Relaxed structures: Fd-3m LaNi2(111) on P63/mmc Ru(0001)

1 cell of LaNi2(111) on 4 of Ru(0001), with [1-10] along [11-20]; the film is strained by +4.9% and +4.9% in the plane and −5.1% along its normal. The learned potential PET-MAD placed the film on the substrate, for up to three pairs of terminations. DFT then relaxed up to 6 Å on each side of the interface, with the rest of the substrate held and the rest of the film rigid, and the same atoms of each slab alone.

The interface (6 La, 12 Ni and 24 Ru atoms), relaxed in r2SCAN+rVV10:
42
Lattice="5.3983 0 0 -2.6992 4.6751 0 0 0 38.4" pbc="T T F"
Ru 0.001 1.557 7.299
Ru 2.7 1.557 7.299
Ru -1.349 3.895 7.299
Ru 1.35 3.895 7.299
Ru 1.35 0.779 9.351
Ru 4.049 0.779 9.351
Ru 0 3.117 9.351
Ru 2.699 3.117 9.351
Ru -0.001 1.557 11.503
Ru 2.699 1.557 11.503
Ru -1.35 3.895 11.503
Ru 1.349 3.895 11.503
Ru 1.342 0.774 13.632
Ru 4.038 0.785 13.645
Ru -0.022 3.128 13.637
Ru 2.699 3.125 13.632
Ru 0.03 1.577 15.738
Ru 2.657 1.583 15.74
Ru 1.348 3.859 15.738
Ru -1.358 3.901 15.797
Ru 4.043 0.782 17.688
Ru 1.346 0.787 17.899
Ru 0.001 3.117 17.887
Ru 2.691 3.117 17.898
Ni -1.338 3.895 19.978
La 4.074 0.774 20.22
Ni 1.36 0.865 21.796
Ni 0.084 3.077 21.798
Ni 2.636 3.077 21.797
La 4.043 0.788 23.364
Ni 1.348 2.344 23.797
La -1.35 3.901 24.13
Ni 0.005 1.56 25.765
Ni 2.689 1.568 25.758
Ni 1.349 3.903 25.761
La -1.351 3.894 27.356
Ni 4.048 0.781 27.738
La 1.352 2.335 28.069
Ni 2.744 0.035 29.718
Ni 5.349 0.033 29.716
Ni 4.048 2.292 29.718
La 1.333 2.363 31.106

The strained slab of Fd-3m LaNi2(111) alone (6 La and 12 Ni atoms), relaxed in r2SCAN+rVV10:
18
Lattice="5.3983 0 0 -2.6992 4.6751 0 0 0 24" pbc="T T F"
La 3.981 0.828 6.4
Ni -1.359 3.91 6.67
Ni 1.321 0.98 8.15
Ni 0.14 3.046 8.154
Ni 2.518 3.055 8.151
La 4.035 0.796 9.681
Ni 1.337 2.353 10.185
La -1.359 3.91 10.482
Ni -0.006 1.567 12.119
Ni 2.679 1.575 12.113
Ni 1.338 3.91 12.116
La -1.362 3.901 13.71
Ni 4.038 0.788 14.092
La 1.341 2.342 14.423
Ni 2.733 0.042 16.072
Ni 5.339 0.04 16.07
Ni 4.037 2.298 16.072
La 1.322 2.369 17.461

The interface (6 La, 12 Ni and 24 Ru atoms), relaxed in r2SCAN+rVV10:
42
Lattice="5.3983 0 0 -2.6992 4.6751 0 0 0 38.4" pbc="T T F"
Ru 0.001 1.557 7.154
Ru 2.7 1.557 7.154
Ru -1.349 3.895 7.154
Ru 1.35 3.895 7.154
Ru 1.35 0.779 9.206
Ru 4.049 0.779 9.206
Ru 0 3.117 9.206
Ru 2.699 3.117 9.206
Ru -0.001 1.557 11.358
Ru 2.699 1.557 11.358
Ru -1.35 3.895 11.358
Ru 1.349 3.895 11.358
Ru 1.34 0.79 13.486
Ru 4.045 0.787 13.485
Ru -0.005 3.117 13.485
Ru 2.691 3.118 13.499
Ru 2.702 1.542 15.61
Ru -0.003 1.564 15.615
Ru -1.338 3.907 15.593
Ru 1.335 3.909 15.601
Ru 2.708 3.142 17.625
Ru 1.325 0.768 17.688
Ru 4.07 0.776 17.702
Ru -0.011 3.117 17.682
La 2.573 2.842 20.181
Ni 1.286 0.667 21.936
Ni 3.95 0.674 21.934
Ni -0.089 3.092 21.948
La 2.623 3.101 23.384
Ni -0.075 4.659 23.864
La -0.072 1.546 24.277
Ni 2.63 1.563 25.829
Ni -1.413 3.895 25.833
Ni 1.272 3.903 25.826
La -0.069 1.552 27.435
Ni 2.629 3.116 27.75
La -0.068 4.667 28.245
Ni 1.423 2.421 29.773
Ni 3.832 2.417 29.775
Ni 2.63 4.513 29.779
Ni -0.065 1.573 31.294
La 2.628 0 31.414

The strained slab of Fd-3m LaNi2(111) alone (6 La and 12 Ni atoms), relaxed in r2SCAN+rVV10:
18
Lattice="5.3983 0 0 -2.6992 4.6751 0 0 0 25.6" pbc="T T F"
La 1.663 3.756 7.249
Ni 1.152 0.95 8.796
Ni 3.775 1.029 8.757
Ni -0.304 3.316 8.756
La 2.587 3.236 10.305
Ni 2.59 0.118 10.743
La -0.082 1.659 11.213
Ni 2.592 1.675 12.737
Ni -1.451 4.006 12.74
Ni 1.234 4.015 12.734
La -0.107 1.663 14.342
Ni 2.591 3.228 14.657
La 2.593 0.103 15.153
Ni 1.385 2.532 16.68
Ni 3.794 2.529 16.682
Ni 2.592 4.625 16.687
Ni -0.103 1.684 18.202
La 2.59 0.112 18.321
